Relaxed structures from a DFT study of these cases:
- an O vacancy with added NH near the interface of amorphous SiO2 on amorphous InGaZnO4
- an O vacancy near the interface of amorphous SiO2 on amorphous InGaZnO4

They can include metastable forms and reference structures, such as a clean host or a free molecule. Learned potentials proposed many of the starting structures, and made any amorphous part.

A periodic cell (Ga20HIn20NO149Si35Zn20, charge +3, net moment 1 μB), relaxed in r2SCAN:
246
Lattice="11 0 0 0 11 0 0 0 26.3236" pbc="T T T"
Si 9.319 10.084 0.095
O 7.631 9.957 0.165
O 4.701 10.24 0.21
O 6.723 1.874 0.409
O 1.567 7.439 0.538
O 9.741 0.544 0.554
Zn 8.819 2.15 0.638
O 4.66 3.74 0.598
Zn 0.464 5.767 0.574
Ga 6.283 0.136 0.729
O 2.164 2.473 0.752
O 2.028 10.365 0.831
In 5.429 5.783 0.924
O 9.552 5.983 1.013
O 10.016 9.025 1.145
O 6.643 7.474 1.179
In 8.643 7.568 1.88
Ga 0.951 8.747 1.857
Zn 3.035 3.855 1.956
In 1.88 0.986 2.204
O 9.064 3.198 2.234
O 1.084 4.715 2.196
O 6.085 10.803 2.513
Zn 4.613 9.396 2.597
O 4.325 5.413 2.687
O 2.75 8.459 2.83
Ga 10.721 3.61 2.885
O 10.997 7.496 3.077
O 6.036 2.853 3.197
O 0.745 10.243 3.171
O 3.513 10.934 3.315
O 0.477 2.02 3.385
O 3.176 2.546 3.46
Zn 7.874 2.469 3.525
Zn 3.705 6.998 3.726
O 8.198 8.556 3.672
Ga 5.567 4.522 3.788
Zn 0.85 5.92 3.84
O 7.033 5.642 3.928
Zn 7.406 10.28 3.873
In 5.034 1.211 3.984
Ga 2.275 9.821 4.145
O 8.562 0.814 4.293
O 5.178 8.249 4.252
O 10.39 4.54 4.514
In 10.667 0.593 4.687
In 9.994 8.178 4.777
O 2.433 6.167 4.938
Zn 6.862 7.421 4.851
Ga 2.583 2.225 5.176
O 6.158 10.884 5.291
O 1.785 0.576 5.434
In 8.43 4.955 5.367
O 4.791 4.602 5.458
O 7.32 3.156 5.618
O 2.722 9.013 5.717
O 10.661 9.816 5.783
O 4.296 1.903 5.937
O 8.589 6.986 5.859
Zn 5.011 9.313 5.96
O 0.193 7.008 6.13
O 10.121 1.863 6.35
O 1.892 3.562 6.305
Zn 10.891 3.673 6.321
Ga 3.181 4.996 6.282
In 7.92 1.24 6.398
Ga 1.916 7.514 6.464
Ga 5.655 3.508 6.729
O 6.225 7.951 6.924
In 2.055 10.492 7.25
O 9.448 4.771 7.282
O 3.045 6.415 7.436
O 8.237 10.485 7.436
Ga 10.027 6.612 7.545
Zn 10.087 9.789 7.628
O 4.306 10.165 7.582
Ga 4.553 0.987 7.659
O 6.172 1.847 7.682
O 6.578 4.896 7.707
O 4.015 3.911 7.892
Ga 7.54 8.839 7.861
O 1.564 8.649 8.18
O 2.796 1.253 8.279
Zn 10.371 1.676 8.337
Zn 5.653 6.628 8.343
O 9.225 8.114 8.321
Ga 2.402 3.05 8.423
O 0.339 0.016 8.468
O 8.51 2.216 8.545
Ga 7.986 4.039 8.593
O 0.568 3.236 8.759
O 0.381 6.125 8.795
In 2.285 6.96 9.377
Ga 6.854 1.486 9.523
O 4.342 7.672 9.473
O 6.871 9.156 9.571
Ga 10.791 4.644 9.707
O 5.093 0.713 9.771
Zn 4.86 4.146 9.768
In 4.792 9.627 9.776
O 8.953 4.956 9.895
Zn 0.948 9.623 9.935
O 6.633 3.315 10.013
O 3.145 3.071 10.234
O 6.276 6.174 10.368
O 3.514 5.585 10.529
O 2.827 10.115 10.718
O 10.31 10.337 10.717
In 3.106 1.134 10.85
In 8.424 9.482 10.876
O 7.753 0.773 11.037
Ga 7.93 5.954 11.128
O 1.378 8.033 11.074
O 0.59 5.006 11.327
Ga 4.768 6.786 11.277
O 9.889 2.648 11.398
Zn 2.469 4.304 11.544
O 8.991 7.391 11.611
Ga 10.518 0.934 11.66
In 7.858 2.839 11.835
O 1.254 1.503 11.899
O 4.766 8.543 12.033
In 0.163 6.903 12.347
O 5.721 2.593 12.475
N 7.614 4.817 12.614
Zn 10.955 3.795 12.725
In 2.699 8.983 12.72
O 7.541 9.445 12.779
O 3.608 1.032 12.959
O 4.488 5.815 13.05
O 9.893 0.037 13.23
H 8.402 4.953 13.241
Zn 7.891 0.272 13.387
O 2.328 4.297 13.435
O 2.14 6.991 13.433
Si 5.063 1.47 13.491
O 10.263 5.485 13.649
Zn 8.507 7.912 13.581
O 10.409 8.413 13.643
Ga 5.739 9.184 13.563
O 5.939 0.134 13.665
O 1.32 10.262 13.792
O 8.233 2.095 13.938
In 5.907 4.437 13.853
Si 3.034 5.698 13.903
In 1.745 1.478 13.971
Si 10.753 9.92 14.093
O 10.887 2.562 14.185
O 6.662 7.78 14.445
O 4.045 9.248 14.507
O 5.073 2.626 14.649
Si 9.447 2.516 14.961
Si 9.8 5.45 15.212
O 8.674 6.643 15.387
O 9.087 4.022 15.456
O 3.429 5.669 15.471
O 6.353 5.326 15.579
O 10.239 10.077 15.615
Si 7.027 6.751 15.681
O 2.376 1.904 15.805
Si 4.03 9.654 16.113
O 9.605 1.545 16.226
O 0.061 5.65 16.158
O 5.324 10.604 16.285
O 2.705 10.441 16.585
O 7.833 10.702 16.579
Si 9.419 10.999 16.672
O 4.409 3.7 16.971
Si 3.606 5.096 16.992
Si 2.5 0.985 17.117
O 6.692 7.405 17.106
O 4.242 8.386 17.065
Si 6.447 0.166 17.296
O 6.275 1.777 17.376
O 2.118 4.901 17.615
Si 0.602 5.46 17.669
Si 4.946 2.535 17.946
Si 5.271 7.464 17.91
O 1.191 1.094 18.042
O 3.768 1.423 18.035
O 4.491 6.055 17.961
O 9.97 10.732 18.15
O 0.572 6.943 18.311
O 10.617 4.475 18.495
O 6.335 10.552 18.784
Si 10.948 0.721 18.993
O 10.049 2.025 19.326
O 5.328 3.148 19.392
O 5.69 8.065 19.355
O 2.575 8.018 19.681
Si 10.35 3.535 19.79
Si 1.101 7.344 19.773
Si 5.785 9.588 19.953
O 0.469 0.016 20.334
O 3.119 4.104 20.423
O 4.26 9.921 20.392
O 0.109 8.403 20.484
O 0.673 3.455 20.707
Si 4.693 3.89 20.666
O 9.131 4.107 20.721
O 1.214 6 20.658
O 5.309 5.373 20.902
Si 3.283 8.761 20.945
Si 1.751 4.559 21.126
Si 0.593 9.731 21.294
O 6.655 9.743 21.299
O 4.042 7.624 21.829
O 2.116 9.485 21.797
O 4.93 3.018 22.008
Si 5.032 6.387 22.129
Si 8.814 3.95 22.297
O 7.511 3.041 22.548
O 6.485 6.966 22.505
O 10.713 9.962 22.606
O 1.936 4.648 22.724
Si 6.658 10.361 22.815
O 6.002 0.837 22.862
O 8.917 8.053 22.884
Si 6.07 2.433 22.984
O 10.135 3.373 23.034
O 8.559 5.396 23.075
O 8.227 10.598 23.172
Si 7.884 6.883 23.257
O 4.398 5.515 23.376
Si 9.403 9.528 23.394
Si 2.946 4.997 23.917
O 5.96 9.403 23.9
O 5.752 2.876 24.522
Si 10.582 3.379 24.588
O 0.748 2.297 24.845
O 2.989 3.636 24.82
O 2.367 6.271 24.762
O 7.625 6.938 24.876
O 9.759 9.524 24.972
O 2.837 9.033 25.104
O 2.996 0.862 25.186
O 10.901 4.882 25.183
O 9.161 3.123 25.381
Si 2.258 2.317 25.451
In 8.718 5.242 25.617
In 6.182 8.418 25.637
Si 2.764 7.516 25.717
Si 3.126 10.411 25.941
Si 5.948 3.193 26.087
O 4.321 7.242 26.198
O 6.896 4.523 26.319

A periodic cell (Ga20HIn20NO149Si35Zn20, charge +4), relaxed in r2SCAN:
246
Lattice="11 0 0 0 11 0 0 0 26.3236" pbc="T T T"
Si 9.306 10.09 0.109
O 7.62 9.964 0.172
O 4.719 10.247 0.161
O 6.731 1.885 0.424
O 1.562 7.456 0.526
O 9.734 0.55 0.562
Zn 8.822 2.162 0.646
O 4.662 3.745 0.592
Zn 0.459 5.783 0.574
Ga 6.278 0.149 0.728
O 2.178 2.487 0.745
O 2.048 10.375 0.825
In 5.416 5.792 0.905
O 9.543 6 0.997
O 6.616 7.49 1.182
O 10 9.032 1.161
In 8.613 7.569 1.87
Ga 0.951 8.751 1.851
Zn 3.032 3.865 1.957
In 1.89 0.995 2.191
O 9.055 3.219 2.238
O 1.08 4.726 2.191
O 6.077 10.799 2.51
Zn 4.627 9.388 2.615
O 4.324 5.417 2.679
O 2.772 8.462 2.827
Ga 10.72 3.619 2.879
O 0.014 7.498 3.071
O 6.029 2.862 3.19
O 0.75 10.239 3.165
O 3.521 10.938 3.314
O 0.464 2.017 3.35
O 3.162 2.547 3.457
Zn 7.869 2.49 3.534
Zn 3.708 6.995 3.727
O 8.189 8.566 3.668
Ga 5.571 4.536 3.782
Zn 0.853 5.921 3.843
O 7.035 5.656 3.934
Zn 7.416 10.294 3.86
In 5.035 1.219 3.985
Ga 2.281 9.827 4.137
O 8.565 0.826 4.286
O 5.184 8.238 4.266
O 10.399 4.54 4.517
In 10.674 0.606 4.67
In 10.004 8.195 4.754
O 2.436 6.17 4.94
Zn 6.871 7.432 4.876
Ga 2.584 2.226 5.18
O 6.179 10.891 5.283
O 1.773 0.579 5.426
In 8.438 4.957 5.369
O 4.792 4.6 5.452
O 7.333 3.16 5.595
O 2.702 9.024 5.713
O 8.599 6.993 5.832
O 10.587 9.848 5.782
O 4.291 1.896 5.931
Zn 5.024 9.319 5.958
O 0.195 7.033 6.114
O 10.132 1.866 6.348
O 1.899 3.568 6.309
Zn 10.899 3.682 6.327
Ga 3.188 5 6.285
In 7.932 1.24 6.387
Ga 1.923 7.518 6.461
Ga 5.663 3.518 6.725
O 6.246 7.959 6.93
O 9.466 4.798 7.285
In 2.044 10.501 7.252
O 3.053 6.423 7.433
Ga 10.035 6.641 7.529
O 8.187 10.533 7.536
O 6.175 1.85 7.64
Zn 10.055 9.828 7.634
O 4.304 10.158 7.567
Ga 4.55 0.982 7.661
O 6.6 4.915 7.679
O 4.034 3.924 7.898
Ga 7.534 8.848 7.909
O 1.573 8.658 8.184
O 2.788 1.261 8.262
Zn 10.385 1.683 8.345
Zn 5.646 6.609 8.332
O 9.232 8.133 8.3
Ga 2.418 3.058 8.425
O 0.33 0.013 8.486
O 8.532 2.244 8.5
Ga 7.986 4.053 8.6
O 0.579 3.253 8.763
O 0.39 6.161 8.782
Ga 6.861 1.468 9.439
In 2.295 6.979 9.376
O 4.365 7.643 9.475
O 6.867 9.082 9.63
O 5.088 0.701 9.711
Ga 10.788 4.683 9.662
Zn 4.88 4.143 9.797
In 4.789 9.611 9.765
O 8.954 4.96 9.908
Zn 0.932 9.626 9.938
O 6.659 3.291 9.968
O 3.172 3.068 10.234
O 6.236 6.072 10.402
O 3.457 5.594 10.556
O 2.833 10.114 10.702
O 10.338 10.326 10.81
O 7.724 0.712 10.922
In 3.128 1.128 10.864
In 8.403 9.549 10.931
O 1.368 8.034 11.075
Ga 7.905 5.911 11.165
O 0.542 4.991 11.327
Ga 4.753 6.745 11.309
O 9.827 2.551 11.417
Zn 2.395 4.286 11.508
O 8.938 7.373 11.649
Ga 10.587 0.898 11.781
In 7.794 2.712 11.83
O 1.28 1.611 11.916
O 4.755 8.512 12.039
O 5.742 2.511 12.411
In 0.146 6.915 12.352
Zn 10.745 3.808 12.644
N 7.602 4.718 12.625
In 2.687 8.975 12.724
O 7.57 9.475 12.87
O 3.608 1.019 12.962
O 4.498 5.724 13.055
O 9.886 0.038 13.328
H 8.358 4.868 13.287
O 2.38 4.173 13.439
O 2.146 6.893 13.389
Si 5.068 1.48 13.506
O 10.238 5.487 13.648
Zn 8.508 7.898 13.602
Ga 5.728 9.171 13.557
O 5.94 0.124 13.686
Zn 7.908 0.216 13.701
O 10.403 8.404 13.676
O 1.338 10.233 13.728
In 1.92 1.946 13.944
In 5.869 4.261 13.861
Si 3.051 5.627 13.896
O 8.225 2.085 14.017
O 10.873 2.632 14.148
Si 10.809 9.907 14.126
O 6.63 7.715 14.387
O 4.053 9.223 14.511
O 4.925 2.561 14.696
Si 9.475 2.535 14.992
Si 9.795 5.46 15.218
O 8.649 6.637 15.38
O 9.1 4.03 15.502
O 6.356 5.26 15.531
O 3.401 5.621 15.472
Si 6.993 6.703 15.632
O 10.325 10.056 15.667
O 2.202 2.005 15.915
Si 4.037 9.679 16.099
O 9.712 1.551 16.235
O 0.058 5.693 16.154
O 5.358 10.591 16.273
O 2.723 10.507 16.52
O 7.875 10.764 16.461
Si 9.476 0.007 16.666
O 4.436 3.737 17.029
Si 3.575 5.093 17.009
O 6.632 7.364 17.046
Si 2.473 1.001 17.141
O 4.214 8.433 17.088
Si 6.494 0.175 17.252
O 6.295 1.778 17.372
O 2.088 4.885 17.621
Si 0.587 5.492 17.668
Si 5.242 7.479 17.894
O 3.773 1.441 18.009
Si 4.972 2.535 17.955
O 4.429 6.09 17.964
O 1.212 1.015 18.137
O 9.924 10.753 18.181
O 0.602 6.977 18.302
O 10.578 4.532 18.495
O 6.444 10.526 18.729
Si 10.904 0.731 19.037
O 10.039 2.069 19.302
O 5.728 8.066 19.324
O 5.356 3.112 19.416
O 2.616 8.066 19.649
Si 10.329 3.578 19.784
Si 1.154 7.37 19.759
Si 5.851 9.593 19.907
O 4.328 9.953 20.335
O 0.36 0.05 20.413
O 3.121 4.042 20.412
O 0.165 8.416 20.494
O 1.298 6.02 20.625
O 0.656 3.493 20.69
Si 4.697 3.874 20.671
O 9.118 4.136 20.729
O 5.274 5.377 20.879
Si 3.333 8.814 20.904
Si 1.77 4.56 21.106
Si 0.621 9.743 21.317
O 6.712 9.751 21.261
O 2.177 9.572 21.742
O 4.074 7.672 21.8
O 4.942 3.025 22.025
Si 5.03 6.406 22.102
Si 8.818 3.964 22.308
O 6.499 6.955 22.466
O 7.522 3.05 22.56
O 1.943 4.653 22.707
O 10.795 9.893 22.677
O 6.043 0.836 22.843
Si 6.718 10.371 22.774
O 8.923 8.048 22.889
Si 6.086 2.432 22.989
O 10.144 3.384 23.034
O 8.561 5.401 23.106
O 8.293 10.609 23.121
Si 7.875 6.891 23.258
O 4.391 5.55 23.358
Si 9.433 9.51 23.404
Si 2.945 5.016 23.901
O 6.041 9.394 23.858
O 5.76 2.856 24.529
Si 10.592 3.388 24.587
O 2.354 6.287 24.745
O 0.761 2.312 24.84
O 2.999 3.659 24.812
O 7.595 6.949 24.874
O 9.736 9.518 24.99
O 2.834 9.048 25.085
O 3.005 0.878 25.175
O 10.902 4.895 25.182
Si 2.272 2.336 25.442
O 9.176 3.133 25.389
In 8.711 5.253 25.598
In 6.165 8.438 25.633
Si 2.756 7.531 25.699
Si 3.132 10.424 25.922
Si 5.954 3.197 26.089
O 4.314 7.252 26.176
O 6.896 4.531 26.313

A periodic cell (Ga20HIn20NO149Si35Zn20, charge +4, net moment 2 μB), relaxed in r2SCAN:
246
Lattice="11 0 0 0 11 0 0 0 26.3236" pbc="T T T"
Si 9.355 10.073 0.118
O 4.753 10.249 0.128
O 7.662 9.975 0.214
O 6.783 1.887 0.446
O 9.853 0.521 0.497
Zn 8.903 2.104 0.519
Zn 0.502 5.784 0.533
O 1.602 7.456 0.488
O 4.694 3.722 0.6
Ga 6.303 0.151 0.715
O 2.172 2.481 0.725
O 2.073 10.369 0.784
In 5.456 5.791 0.89
O 9.598 5.991 1.002
O 6.678 7.471 1.145
O 10.051 9.011 1.16
Ga 0.953 8.743 1.814
Zn 3.059 3.877 1.914
In 8.664 7.558 1.855
In 1.86 0.982 2.137
O 9.179 3.2 2.102
O 1.142 4.742 2.162
O 6.048 10.848 2.493
Zn 4.595 9.433 2.573
O 4.342 5.439 2.653
Ga 10.786 3.621 2.816
O 2.736 8.484 2.785
O 0.031 7.501 3.057
O 0.725 10.275 3.128
O 6.099 2.889 3.232
Zn 7.922 2.436 3.261
O 3.481 10.985 3.285
O 0.595 2.085 3.449
O 3.236 2.617 3.431
O 8.21 8.588 3.63
Zn 3.716 7.031 3.673
Ga 5.58 4.56 3.758
O 7.042 5.687 3.834
Zn 0.884 5.936 3.802
Zn 7.409 10.311 3.798
In 5.015 1.267 3.944
Ga 2.26 9.844 4.09
O 8.576 0.859 4.179
O 5.165 8.297 4.178
O 10.42 4.545 4.452
In 10.647 0.614 4.636
In 10.016 8.201 4.725
Zn 6.873 7.475 4.758
O 2.461 6.173 4.912
Ga 2.485 2.234 5.065
In 8.466 4.981 5.202
O 6.198 10.985 5.259
O 1.727 0.589 5.427
O 4.822 4.663 5.448
O 7.342 3.277 5.737
O 2.688 9.054 5.657
O 8.643 6.974 5.799
O 10.535 9.861 5.768
O 4.199 1.93 5.865
Zn 5.038 9.394 5.853
O 0.254 7.023 6.076
Zn 10.824 3.636 6.233
Ga 3.165 4.976 6.214
In 7.865 1.234 6.256
O 10.053 1.852 6.322
O 1.838 3.569 6.292
Ga 1.97 7.545 6.423
Ga 5.675 3.579 6.719
O 6.225 8.037 6.835
O 9.448 4.818 7.227
In 1.972 10.495 7.223
O 3.211 6.455 7.37
Ga 10.02 6.663 7.412
Ga 4.496 0.998 7.493
O 4.251 10.176 7.511
O 6.113 1.883 7.57
Zn 9.988 9.845 7.606
O 8.114 10.588 7.583
O 6.451 4.971 7.824
O 3.948 3.938 7.859
Zn 5.266 6.67 7.862
Ga 7.503 8.843 7.882
O 1.611 8.613 8.101
O 2.761 1.287 8.253
Zn 10.303 1.655 8.309
Ga 2.311 3.087 8.331
O 9.2 8.112 8.258
Ga 8.03 4.147 8.404
O 8.473 2.346 8.549
O 0.283 10.981 8.487
O 0.489 3.229 8.807
O 0.393 6.168 8.764
Ga 6.835 1.532 9.309
In 2.287 7.031 9.331
O 4.408 7.635 9.421
O 5.093 0.686 9.617
O 6.881 9.027 9.639
In 4.804 9.621 9.628
Zn 4.79 4.26 9.703
Ga 10.794 4.715 9.664
O 8.925 4.957 9.868
O 6.436 3.275 10.026
Zn 0.876 9.775 9.998
O 2.982 3.142 10.197
In 3.237 1.171 10.535
O 3.445 5.655 10.601
O 2.79 10.195 10.668
O 7.585 0.804 10.841
O 6.28 5.975 10.759
Ga 8.016 6.274 10.793
In 8.355 9.836 10.868
O 1.387 8.088 11.032
O 10.342 10.516 11.038
Ga 4.771 6.851 11.203
O 0.47 4.984 11.414
O 9.059 7.605 11.434
Zn 2.361 4.336 11.55
In 7.526 2.793 11.712
O 4.715 8.587 11.947
O 9.473 2.493 12.036
Ga 10.488 0.94 12.181
In 0.107 6.999 12.214
O 3.621 1.27 12.598
O 0.922 2.046 12.611
O 8.248 5.139 12.579
In 2.66 9.023 12.639
Zn 10.772 3.692 12.801
O 7.553 9.541 12.815
O 5.934 2.755 13.005
N 9.396 5.415 13.02
O 4.421 6.017 13.153
Si 5.004 1.473 13.407
O 2.009 6.935 13.434
Zn 8.492 7.967 13.424
Ga 5.754 9.175 13.419
O 5.88 0.135 13.517
O 2.408 4.278 13.516
O 9.799 0.031 13.693
H 5.202 5.667 13.661
O 10.348 8.309 13.736
O 1.268 10.135 13.711
Zn 7.831 0.217 13.901
Si 2.981 5.755 13.974
In 2.309 2.149 14.144
O 6.733 7.648 14.26
Si 10.79 9.803 14.251
O 4.106 9.236 14.428
O 4.438 2 14.85
O 7.843 2.038 14.799
O 10.034 3.675 14.75
O 6.173 5.162 14.911
In 6.092 3.199 15.316
O 8.545 6.186 15.414
Si 6.921 6.498 15.404
O 3.364 5.708 15.546
Si 9.124 2.567 15.63
Si 9.516 4.956 15.789
O 10.419 9.85 15.844
Si 4.093 9.692 16.008
O 1.813 2.022 16.063
O 5.483 10.512 16.222
O 9.949 1.406 16.328
O 10.906 5.536 16.292
O 2.819 10.592 16.39
O 7.96 10.789 16.531
O 8.596 3.822 16.587
O 6.49 7.047 16.842
Si 9.588 10.867 16.781
O 4.541 3.781 16.982
O 4.213 8.424 16.986
Si 2.37 0.976 17.144
Si 3.554 5.13 17.051
Si 6.531 0.17 17.233
O 6.206 1.827 17.22
O 2.096 4.771 17.629
Si 0.607 5.416 17.757
Si 5.232 7.46 17.792
O 3.682 1.492 17.988
Si 4.888 2.521 18.008
O 4.357 6.116 18.034
O 1.255 0.713 18.259
O 0.674 6.928 18.301
O 9.908 10.623 18.323
O 10.626 4.466 18.599
O 6.42 10.701 18.754
O 5.876 8.145 19.107
Si 10.927 0.593 19.16
O 10.108 1.98 19.311
O 5.378 3.061 19.419
O 2.673 8.017 19.637
Si 1.221 7.315 19.771
Si 10.372 3.471 19.856
Si 5.906 9.608 19.86
O 4.374 9.898 20.274
O 3.161 3.944 20.409
O 0.241 8.344 20.532
O 1.363 5.926 20.571
O 0.311 10.98 20.578
O 0.712 3.397 20.736
Si 4.732 3.811 20.715
O 9.129 4.029 20.735
O 5.306 5.313 20.87
Si 3.397 8.768 20.888
Si 1.818 4.484 21.119
O 6.769 9.715 21.202
Si 0.683 9.65 21.408
O 4.159 7.624 21.749
O 2.263 9.525 21.742
O 4.991 2.945 22.038
Si 5.092 6.353 22.099
Si 8.853 3.91 22.329
O 6.562 6.895 22.42
O 7.559 2.997 22.585
O 2.005 4.635 22.7
Si 6.824 10.313 22.739
O 6.125 0.769 22.828
O 10.929 9.716 22.806
O 8.967 7.986 22.853
Si 6.138 2.36 23.019
O 10.216 3.366 22.998
O 8.411 10.557 23.013
O 8.603 5.356 23.075
Si 7.922 6.838 23.246
O 4.447 5.507 23.347
Si 9.486 9.427 23.416
O 6.171 9.326 23.819
Si 2.99 5.007 23.909
O 5.779 2.779 24.546
Si 10.627 3.394 24.566
O 2.412 6.303 24.703
O 0.787 2.299 24.811
O 3.03 3.656 24.817
O 7.635 6.899 24.852
O 2.881 9.05 25.048
O 9.682 9.414 25.007
O 3.038 0.881 25.15
O 10.958 4.881 25.168
O 9.173 3.134 25.288
Si 2.288 2.328 25.425
In 8.76 5.226 25.631
In 6.245 8.43 25.622
Si 2.803 7.538 25.677
Si 3.166 10.424 25.892
Si 5.984 3.18 26.097
O 4.359 7.256 26.157
O 6.91 4.525 26.281

A periodic cell (Ga20HIn20NO149Si35Zn20, charge +4, net moment 2 μB), relaxed in r2SCAN:
246
Lattice="11 0 0 0 11 0 0 0 26.3236" pbc="T T T"
O 6.908 4.521 0.005
Si 9.345 10.069 0.104
O 7.649 9.97 0.196
O 4.716 10.248 0.166
O 6.763 1.882 0.447
O 9.836 0.516 0.501
Zn 8.894 2.104 0.484
Zn 0.485 5.775 0.524
O 1.585 7.446 0.499
O 4.673 3.725 0.595
Ga 6.287 0.142 0.716
O 2.141 2.49 0.715
O 2.035 10.368 0.789
In 5.438 5.79 0.908
O 9.586 5.982 1.006
O 6.677 7.46 1.147
O 10.032 9.004 1.15
Ga 0.924 8.744 1.819
Zn 3.037 3.871 1.913
In 8.663 7.552 1.872
In 1.818 0.988 2.131
O 9.159 3.185 2.084
O 1.111 4.741 2.174
O 6.031 10.854 2.498
Zn 4.553 9.45 2.559
O 4.318 5.439 2.667
Ga 10.747 3.625 2.828
O 2.684 8.489 2.804
O 10.98 7.503 3.072
O 0.683 10.28 3.134
Zn 7.893 2.415 3.224
O 6.077 2.889 3.263
O 3.446 10.989 3.285
O 3.214 2.622 3.438
O 0.567 2.092 3.458
Zn 3.678 7.037 3.676
O 8.179 8.574 3.654
Ga 5.547 4.558 3.781
Zn 0.851 5.938 3.797
Zn 7.378 10.305 3.81
O 7.01 5.685 3.877
In 4.982 1.264 3.962
Ga 2.22 9.858 4.104
O 8.538 0.862 4.192
O 5.116 8.317 4.172
O 10.366 4.55 4.469
In 10.607 0.611 4.637
Zn 6.821 7.476 4.757
In 9.983 8.194 4.755
O 2.419 6.182 4.925
Ga 2.445 2.231 5.064
In 8.418 4.972 5.26
O 6.167 10.982 5.264
O 1.691 0.578 5.414
O 4.783 4.668 5.47
O 2.632 9.059 5.68
O 7.287 3.281 5.797
O 10.503 9.86 5.794
O 4.148 1.917 5.889
O 8.623 6.967 5.853
Zn 5 9.411 5.861
O 0.221 7.037 6.126
Zn 10.784 3.635 6.244
Ga 3.113 4.961 6.215
In 7.826 1.237 6.282
O 10.027 1.849 6.322
O 1.792 3.566 6.283
Ga 1.943 7.54 6.44
Ga 5.608 3.557 6.74
O 6.178 8.002 6.796
In 1.904 10.498 7.222
O 9.398 4.802 7.305
O 3.179 6.442 7.381
Ga 9.97 6.657 7.441
O 4.219 10.164 7.533
Ga 4.405 0.995 7.557
O 6.037 1.855 7.59
Zn 9.918 9.85 7.625
O 8.046 10.54 7.568
O 3.898 3.915 7.861
O 6.38 4.944 7.9
Zn 5.233 6.65 7.851
Ga 7.447 8.795 7.859
O 1.624 8.616 8.175
O 2.671 1.253 8.272
Zn 10.274 1.648 8.313
O 9.146 8.095 8.321
Ga 2.289 3.049 8.362
O 8.412 2.263 8.5
Ga 7.952 4.069 8.477
O 0.229 10.962 8.498
O 0.473 3.214 8.816
O 0.372 6.178 8.794
Ga 6.74 1.48 9.308
In 2.322 6.976 9.346
O 4.443 7.613 9.444
Ga 10.777 4.702 9.641
O 6.808 8.96 9.615
O 4.966 0.723 9.68
Zn 4.797 4.159 9.708
In 4.729 9.644 9.656
Zn 0.904 9.623 9.93
O 6.503 3.256 10.028
O 8.915 4.833 9.952
O 3.009 3.121 10.206
O 3.529 5.619 10.594
O 2.777 10.152 10.728
O 7.52 0.69 10.787
In 3.042 1.168 10.762
In 8.305 9.752 10.773
Ga 8.084 6.178 10.855
O 6.374 5.918 11.023
O 10.31 10.223 10.959
O 1.47 7.988 11.071
Ga 4.833 6.833 11.214
O 0.452 4.951 11.417
Zn 2.428 4.358 11.543
O 9.583 2.302 11.631
O 9.165 7.354 11.629
In 7.588 2.604 11.711
Ga 10.543 0.729 11.964
O 4.744 8.556 11.974
O 1.141 1.687 12.09
In 0.212 6.94 12.305
Zn 10.908 3.414 12.433
In 2.711 8.969 12.676
O 7.573 9.498 12.74
O 3.635 1.315 12.808
O 6.002 2.747 12.969
N 8.754 4.948 13.09
O 4.462 5.958 13.181
Ga 5.773 9.193 13.435
O 5.928 0.133 13.511
Si 5.067 1.511 13.538
O 2.444 4.203 13.478
O 2.063 6.862 13.479
Zn 8.52 7.997 13.463
O 9.884 10.972 13.577
H 5.263 5.622 13.65
O 1.324 10.092 13.738
Zn 7.895 0.172 13.805
O 9.753 5.388 13.803
O 10.395 8.256 13.792
Si 3.027 5.657 13.997
In 2.018 2.071 14.052
Si 10.835 9.771 14.248
O 10.827 2.818 14.263
O 6.762 7.722 14.329
O 8.149 2.021 14.48
O 4.138 9.241 14.451
O 6.411 5.185 14.935
O 4.755 2.051 15.017
Si 9.574 2.458 15.201
In 6.441 3.192 15.276
Si 6.908 6.606 15.514
Si 9.588 5.34 15.582
O 3.41 5.635 15.56
O 8.538 6.513 15.791
O 10.413 9.868 15.815
O 8.985 3.877 15.871
O 2.012 2.131 16.026
Si 4.097 9.73 16.024
O 0.054 5.558 16.123
O 9.986 1.419 16.339
O 5.511 10.498 16.274
O 2.837 10.669 16.339
O 7.991 10.797 16.544
Si 9.616 10.896 16.776
O 6.291 7.087 16.887
O 4.082 8.486 17.037
Si 2.473 1.058 17.12
O 4.642 3.84 17.055
Si 3.562 5.083 17.083
Si 6.572 0.18 17.259
O 6.347 1.855 17.255
O 2.083 4.692 17.605
Si 0.627 5.4 17.668
Si 5.064 7.506 17.861
O 3.802 1.496 17.975
Si 4.996 2.548 18.001
O 4.203 6.158 18.098
O 1.321 0.844 18.215
O 0.711 6.911 18.224
O 10.002 10.642 18.3
O 10.561 4.5 18.476
O 6.435 10.707 18.782
Si 0 0.652 19.114
O 5.763 8.179 19.155
O 10.133 2.01 19.276
O 5.44 3.048 19.451
O 2.668 8.1 19.588
Si 1.233 7.354 19.695
Si 10.363 3.522 19.774
Si 5.866 9.647 19.891
O 4.342 9.967 20.328
O 3.184 3.965 20.387
O 0.226 8.377 20.437
O 0.399 0.022 20.523
O 1.414 5.99 20.528
O 0.711 3.49 20.64
Si 4.752 3.817 20.71
O 9.125 4.054 20.68
O 5.328 5.32 20.87
Si 3.374 8.796 20.883
Si 1.839 4.536 21.069
O 6.735 9.727 21.232
Si 0.663 9.665 21.351
O 4.133 7.624 21.71
O 2.221 9.489 21.761
O 4.976 2.969 22.053
Si 5.076 6.368 22.084
Si 8.845 3.921 22.276
O 6.532 6.933 22.43
O 7.558 2.994 22.534
O 1.993 4.662 22.661
O 10.861 9.753 22.72
Si 6.777 10.325 22.768
O 6.093 0.788 22.853
O 8.944 7.996 22.852
Si 6.136 2.381 23.014
O 10.207 3.384 22.958
O 8.578 5.362 23.022
O 8.36 10.565 23.059
Si 7.905 6.838 23.23
O 4.425 5.527 23.333
Si 9.459 9.441 23.403
O 6.107 9.347 23.847
Si 2.971 5.012 23.886
O 5.805 2.824 24.542
Si 10.603 3.402 24.531
O 2.396 6.294 24.71
O 0.76 2.306 24.794
O 3.006 3.652 24.787
O 7.624 6.883 24.841
O 9.705 9.428 24.991
O 2.86 9.044 25.063
O 3.01 0.878 25.157
O 10.929 4.884 25.153
O 9.146 3.135 25.25
Si 2.262 2.331 25.412
In 8.741 5.224 25.634
In 6.235 8.411 25.623
Si 2.785 7.529 25.685
Si 3.138 10.422 25.903
Si 5.976 3.186 26.105
O 4.342 7.251 26.171
